Relaxed structures: Pna21 MgGeN2(100) on R-3m RbLaO2(0001)

3 cells of MgGeN2(100) on 8 of RbLaO2(0001), with [010] along [1-100]; the film is strained by −2.2% and −3.9% in the plane and +2.2% along its normal. The learned potential PET-MAD placed the film on the substrate, for up to three pairs of terminations. DFT then relaxed up to 6 Å on each side of the interface, with the rest of the substrate held and the rest of the film rigid, and the same atoms of each slab alone.

The interface (42 Ge, 24 La, 42 Mg, 84 N, 48 O and 24 Rb atoms), relaxed in r2SCAN+rVV10:
264
Lattice="-5.5835 -3.2237 0 7.4447 -12.8946 0 0 0 53.76" pbc="T T F"
Rb 3.526 -13.009 7.014
Rb 1.665 -9.785 7.014
Rb -0.196 -6.561 7.014
Rb -2.057 -3.338 7.014
O 3.605 -10.812 8.783
O 1.744 -7.588 8.783
O -0.117 -4.365 8.783
O -1.979 -1.141 8.783
O 1.913 -13.938 8.975
O 0.052 -10.715 8.975
O -1.809 -7.491 8.975
O -3.67 -4.267 8.975
La 5.581 -11.818 9.908
La 3.72 -8.594 9.908
La 1.859 -5.37 9.908
La -0.002 -2.147 9.908
La 3.703 -15.052 10.142
La 1.842 -11.828 10.142
La -0.02 -8.604 10.142
La -1.881 -5.38 10.142
O 5.517 -9.71 11.201
O 3.656 -6.487 11.201
O 1.795 -3.263 11.201
O -0.067 -0.039 11.201
O 3.762 -12.87 11.284
O 1.901 -9.647 11.284
O 0.04 -6.423 11.284
O -1.822 -3.199 11.284
Rb 1.861 -13.969 13.255
Rb 0 -10.745 13.255
Rb 3.722 -10.745 13.255
Rb -1.861 -7.522 13.255
Rb 1.861 -7.522 13.255
Rb -3.722 -4.298 13.255
Rb 0 -4.298 13.255
Rb -1.861 -1.075 13.255
O 1.861 -11.82 15.308
O 5.583 -11.82 15.308
O 0 -8.596 15.308
O 3.722 -8.596 15.308
O -1.861 -5.373 15.308
O 1.861 -5.373 15.308
O -3.722 -2.149 15.308
O 0 -2.149 15.308
La 3.722 -12.895 16.5
La 1.861 -9.671 16.5
La 5.584 -9.671 16.5
La 0 -6.447 16.5
La 3.722 -6.447 16.5
La -1.861 -3.224 16.5
La 1.861 -3.224 16.5
La 0 0 16.5
O 1.861 -13.969 17.691
O 0 -10.745 17.691
O 3.722 -10.745 17.691
O -1.861 -7.522 17.691
O 1.861 -7.522 17.691
O -3.722 -4.298 17.691
O 0 -4.298 17.691
O -1.861 -1.075 17.691
Rb 1.861 -11.82 19.745
Rb 5.583 -11.82 19.745
Rb 0 -8.596 19.745
Rb 3.722 -8.596 19.745
Rb -1.861 -5.373 19.745
Rb 1.861 -5.373 19.745
Rb -3.722 -2.149 19.745
Rb 0 -2.149 19.745
O 3.655 -12.921 21.748
O 1.797 -9.713 21.746
O -0.061 -6.477 21.711
O -1.925 -3.242 21.71
O 1.901 -16.083 21.818
O 0.043 -12.866 21.846
O -1.814 -9.641 21.818
O -3.681 -6.405 21.791
La -0.007 -4.29 22.823
La 5.571 -13.963 22.87
La 3.708 -10.746 22.92
La 1.852 -7.523 22.871
La 1.833 -13.976 23.131
La -0.027 -10.756 23.125
La -1.888 -7.526 23.096
La -3.757 -4.306 23.08
O 5.497 -11.874 24.047
O 3.629 -8.629 24.026
O 1.768 -5.404 23.998
O -0.098 -2.21 24.035
O 1.949 -11.774 24.238
O 0.075 -8.502 24.188
O -1.777 -5.291 24.161
O -3.616 -2.116 24.2
Rb -1.734 -3.214 25.95
Rb 0.082 -6.201 25.966
Rb 3.937 -12.928 26.064
Rb 1.914 -9.515 26.058
N 5.967 -13.039 28.661
N 3.459 -8.682 28.676
N 0.952 -4.343 28.666
Mg 4.563 -10.33 28.817
Mg 2.081 -6.031 28.816
Mg -0.354 -1.824 28.807
N 3.389 -14.671 28.943
N 0.912 -10.363 28.983
Ge -0.786 -7.666 28.986
N -1.579 -6.055 28.967
Ge 1.707 -11.892 29.245
Ge -3.261 -3.306 29.266
Ge 4.517 -13.357 29.644
N 3.441 -11.823 29.618
N 0.916 -7.49 29.627
Mg 1.559 -15.056 29.719
Mg -0.943 -10.697 29.726
Ge 2 -8.998 29.654
Mg -3.376 -6.456 29.746
Ge -0.479 -4.762 29.653
N -1.547 -3.215 29.664
N 0.686 -13.212 29.922
N -1.828 -8.874 29.932
N -4.281 -4.615 29.942
N 4.677 -13.725 31.523
N 2.197 -9.42 31.522
N -0.29 -5.117 31.531
Mg 3.153 -11.25 31.649
Mg 0.644 -6.961 31.615
N 1.793 -15.583 31.746
Ge 0.311 -12.801 31.746
N -0.692 -11.279 31.746
Ge -2.164 -8.5 31.732
Mg -1.804 -2.664 31.667
N -3.174 -6.975 31.765
Ge -4.647 -4.215 31.757
Ge 5.737 -12.579 32.531
N 4.936 -10.92 32.493
Ge 3.245 -8.267 32.531
N 2.437 -6.614 32.49
Ge 0.774 -3.985 32.535
N -0.028 -2.321 32.505
Mg 3.003 -14.202 32.602
Mg 0.519 -9.893 32.601
Mg -1.954 -5.607 32.605
N 1.868 -12.482 32.7
N -0.618 -8.18 32.709
N -3.096 -3.883 32.708
N 5.899 -13.025 34.345
N 3.418 -8.727 34.345
N 0.936 -4.428 34.345
Mg 4.556 -10.438 34.438
Mg 2.075 -6.14 34.438
Mg -0.407 -1.842 34.438
Ge 1.705 -12.011 34.507
Ge -0.777 -7.713 34.507
Ge -3.259 -3.415 34.507
N 3.373 -14.664 34.57
N 0.892 -10.366 34.57
N -1.59 -6.067 34.57
Ge 4.367 -13.344 35.35
N 3.341 -11.826 35.288
Ge 1.885 -9.045 35.35
N 0.859 -7.528 35.288
Ge -0.596 -4.747 35.35
N -1.622 -3.229 35.288
Mg 1.572 -15.023 35.425
Mg -0.91 -10.725 35.425
Mg -3.392 -6.427 35.425
N 0.663 -13.171 35.515
N -1.818 -8.873 35.515
N -4.3 -4.574 35.515
N 4.696 -13.708 37.149
N 2.214 -9.41 37.149
N -0.267 -5.111 37.149
Mg 3.123 -11.263 37.239
Mg 0.642 -6.965 37.239
Mg -1.84 -2.666 37.239
Ge 0.334 -12.806 37.314
Ge -2.148 -8.508 37.314
Ge -4.629 -4.209 37.314
N 1.789 -15.587 37.376
N -0.693 -11.289 37.376
N -3.175 -6.991 37.376
N 4.924 -10.902 38.094
N 2.443 -6.604 38.094
N -0.039 -2.305 38.094
Mg 3.005 -14.199 38.226
Ge 5.736 -12.549 38.158
Mg 0.523 -9.901 38.226
Ge 3.254 -8.251 38.158
Mg -1.958 -5.603 38.226
Ge 0.773 -3.953 38.158
N 1.867 -12.488 38.32
N -0.615 -8.19 38.32
N -3.097 -3.892 38.32
N 5.899 -13.025 39.955
Mg 4.556 -10.438 40.049
N 3.418 -8.727 39.955
Mg 2.075 -6.14 40.049
N 0.936 -4.428 39.955
Mg -0.407 -1.842 40.049
Ge 1.705 -12.011 40.117
Ge -0.777 -7.713 40.117
Ge -3.259 -3.415 40.117
N 3.373 -14.664 40.181
N 0.892 -10.366 40.181
N -1.59 -6.067 40.181
N 3.341 -11.826 40.899
N 0.859 -7.528 40.899
N -1.622 -3.229 40.899
Mg 1.572 -15.023 41.036
Ge 4.367 -13.344 40.96
Mg -0.91 -10.725 41.036
Ge 1.885 -9.045 40.96
Mg -3.392 -6.427 41.036
Ge -0.596 -4.747 40.96
N 0.663 -13.171 41.126
N -1.818 -8.873 41.126
N -4.3 -4.574 41.126
N 4.69 -13.713 42.765
N 2.208 -9.415 42.765
N -0.273 -5.117 42.765
Ge 0.358 -12.812 42.933
Mg 3.122 -11.262 42.858
Ge -2.123 -8.513 42.933
Mg 0.64 -6.964 42.858
Ge -4.605 -4.215 42.933
Mg -1.841 -2.666 42.858
N 1.8 -15.592 42.968
N -0.681 -11.294 42.968
N -3.163 -6.996 42.968
Ge 5.748 -12.528 43.718
N 4.926 -10.899 43.702
Ge 3.266 -8.23 43.718
N 2.444 -6.601 43.702
Ge 0.785 -3.931 43.718
N -0.037 -2.303 43.702
Mg 2.978 -14.218 43.805
Mg 0.496 -9.919 43.805
Mg -1.985 -5.621 43.805
N 1.872 -12.464 43.944
N -0.609 -8.166 43.944
N -3.091 -3.868 43.944
N 5.908 -13.018 45.552
N 3.426 -8.719 45.552
N 0.945 -4.421 45.552
Mg 4.568 -10.415 45.714
Mg 2.087 -6.116 45.714
Mg -0.395 -1.818 45.714
N 3.332 -14.715 45.817
Ge 1.631 -12.111 45.825
N 0.85 -10.416 45.817
Ge -0.851 -7.813 45.825
N -1.631 -6.118 45.817
Ge -3.333 -3.515 45.825
Ge 4.254 -13.261 46.193
Ge 1.772 -8.963 46.193
Ge -0.709 -4.665 46.193
N 3.333 -11.814 46.497
N 0.851 -7.516 46.497
N -1.63 -3.218 46.497
Mg 1.519 -14.969 46.699
Mg -0.963 -10.671 46.699
Mg -3.444 -6.372 46.699
N 0.59 -13.193 46.764
N -1.892 -8.894 46.764
N -4.373 -4.596 46.764

The strained slab of Pna21 MgGeN2(100) alone (42 Ge, 42 Mg and 84 N atoms), relaxed in r2SCAN+rVV10:
168
Lattice="-5.5835 -3.2237 0 7.4447 -12.8946 0 0 0 32" pbc="T T F"
N 5.874 -12.978 6.956
Mg 4.467 -10.375 7.027
N 3.393 -8.679 6.955
Mg 1.985 -6.076 7.027
N 0.911 -4.38 6.956
Mg -0.496 -1.779 7.027
N 3.3 -14.66 7.258
N 0.818 -10.362 7.258
N -1.663 -6.063 7.258
Ge 1.619 -11.888 7.519
Ge -0.863 -7.59 7.519
Ge -3.344 -3.292 7.519
Ge 4.421 -13.334 7.904
N 3.338 -11.812 7.918
Ge 1.94 -9.035 7.904
N 0.856 -7.514 7.918
Ge -0.542 -4.737 7.905
N -1.625 -3.216 7.919
Mg 1.475 -15.035 8.015
Mg -1.007 -10.737 8.015
Mg -3.488 -6.438 8.016
N 0.581 -13.202 8.181
N -1.901 -8.904 8.181
N -4.383 -4.606 8.181
N 4.601 -13.718 9.793
N 2.12 -9.42 9.793
N -0.362 -5.122 9.793
Mg 3.079 -11.251 9.922
Mg 0.598 -6.953 9.922
Mg -1.884 -2.655 9.923
N 1.718 -15.579 10.029
Ge 0.237 -12.807 10.009
N -0.764 -11.281 10.029
Ge -2.245 -8.509 10.009
N -3.245 -6.983 10.029
Ge -4.726 -4.21 10.009
Ge 5.658 -12.581 10.799
N 4.862 -10.919 10.766
Ge 3.177 -8.283 10.799
N 2.38 -6.621 10.766
Ge 0.695 -3.985 10.799
N -0.101 -2.323 10.766
Mg 2.933 -14.2 10.87
Mg 0.452 -9.902 10.87
Mg -2.03 -5.603 10.87
N 1.791 -12.483 10.969
N -0.69 -8.185 10.969
N -3.172 -3.887 10.969
N 5.827 -13.03 12.611
N 3.345 -8.731 12.611
N 0.863 -4.433 12.611
Mg 4.483 -10.443 12.705
Mg 2.002 -6.145 12.705
Mg -0.48 -1.847 12.705
N 3.3 -14.668 12.837
Ge 1.632 -12.016 12.773
N 0.819 -10.37 12.837
Ge -0.85 -7.718 12.773
N -1.663 -6.072 12.837
Ge -3.332 -3.42 12.773
Ge 4.294 -13.349 13.616
N 3.268 -11.831 13.555
Ge 1.812 -9.05 13.616
N 0.786 -7.532 13.555
Ge -0.669 -4.752 13.616
N -1.695 -3.234 13.555
Mg 1.499 -15.028 13.692
Mg -0.983 -10.73 13.692
Mg -3.465 -6.432 13.692
N 0.59 -13.176 13.782
N -1.891 -8.877 13.782
N -4.373 -4.579 13.782
N 4.623 -13.713 15.415
N 2.141 -9.414 15.415
N -0.34 -5.116 15.415
Mg 3.05 -11.268 15.506
Mg 0.568 -6.969 15.506
Mg -1.913 -2.671 15.506
N 1.716 -15.592 15.643
Ge 0.261 -12.811 15.581
N -0.766 -11.294 15.643
Ge -2.221 -8.512 15.581
N -3.248 -6.996 15.643
Ge -4.702 -4.214 15.581
Ge 5.663 -12.554 16.424
N 4.851 -10.907 16.36
Ge 3.181 -8.256 16.424
N 2.37 -6.608 16.36
Ge 0.7 -3.958 16.424
N -0.112 -2.31 16.36
Mg 2.932 -14.204 16.492
Mg 0.45 -9.906 16.492
Mg -2.031 -5.607 16.492
N 1.794 -12.493 16.586
N -0.688 -8.195 16.586
N -3.17 -3.897 16.586
N 5.827 -13.03 18.222
N 3.345 -8.731 18.222
N 0.863 -4.433 18.222
Mg 4.483 -10.443 18.315
Mg 2.002 -6.145 18.315
Mg -0.48 -1.847 18.315
N 3.3 -14.668 18.447
Ge 1.632 -12.016 18.384
N 0.819 -10.37 18.447
Ge -0.85 -7.718 18.384
N -1.663 -6.072 18.447
Ge -3.332 -3.42 18.384
Ge 4.294 -13.349 19.227
N 3.268 -11.831 19.165
Ge 1.812 -9.05 19.227
N 0.786 -7.532 19.165
Ge -0.669 -4.752 19.227
N -1.695 -3.234 19.165
Mg 1.499 -15.028 19.302
Mg -0.983 -10.73 19.302
Mg -3.465 -6.432 19.302
N 0.59 -13.176 19.392
N -1.891 -8.877 19.392
N -4.373 -4.579 19.392
N 4.617 -13.718 21.031
N 2.135 -9.42 21.031
N -0.346 -5.122 21.031
Mg 3.049 -11.267 21.125
Mg 0.567 -6.969 21.125
Mg -1.914 -2.67 21.125
N 1.727 -15.597 21.234
Ge 0.285 -12.816 21.2
N -0.754 -11.299 21.234
Ge -2.196 -8.518 21.2
N -3.236 -7.001 21.234
Ge -4.678 -4.22 21.2
Ge 5.675 -12.533 21.984
N 4.853 -10.904 21.968
Ge 3.193 -8.234 21.984
N 2.371 -6.606 21.968
Ge 0.712 -3.936 21.984
N -0.11 -2.308 21.968
Mg 2.905 -14.222 22.072
Mg 0.423 -9.924 22.072
Mg -2.058 -5.626 22.072
N 1.799 -12.469 22.21
N -0.682 -8.171 22.21
N -3.164 -3.872 22.21
N 5.835 -13.022 23.819
N 3.353 -8.724 23.819
N 0.872 -4.426 23.819
Mg 4.495 -10.419 23.98
Mg 2.014 -6.121 23.98
Mg -0.468 -1.823 23.98
N 3.259 -14.719 24.084
Ge 1.558 -12.116 24.091
N 0.777 -10.421 24.084
Ge -0.924 -7.818 24.091
N -1.704 -6.123 24.084
Ge -3.406 -3.519 24.091
Ge 4.181 -13.266 24.459
Ge 1.699 -8.968 24.459
Ge -0.782 -4.67 24.459
N 3.26 -11.819 24.763
N 0.778 -7.521 24.763
N -1.703 -3.222 24.763
Mg 1.446 -14.974 24.966
N 0.517 -13.197 25.03
Mg -1.036 -10.675 24.966
N -1.965 -8.899 25.03
Mg -3.517 -6.377 24.966
N -4.446 -4.601 25.03
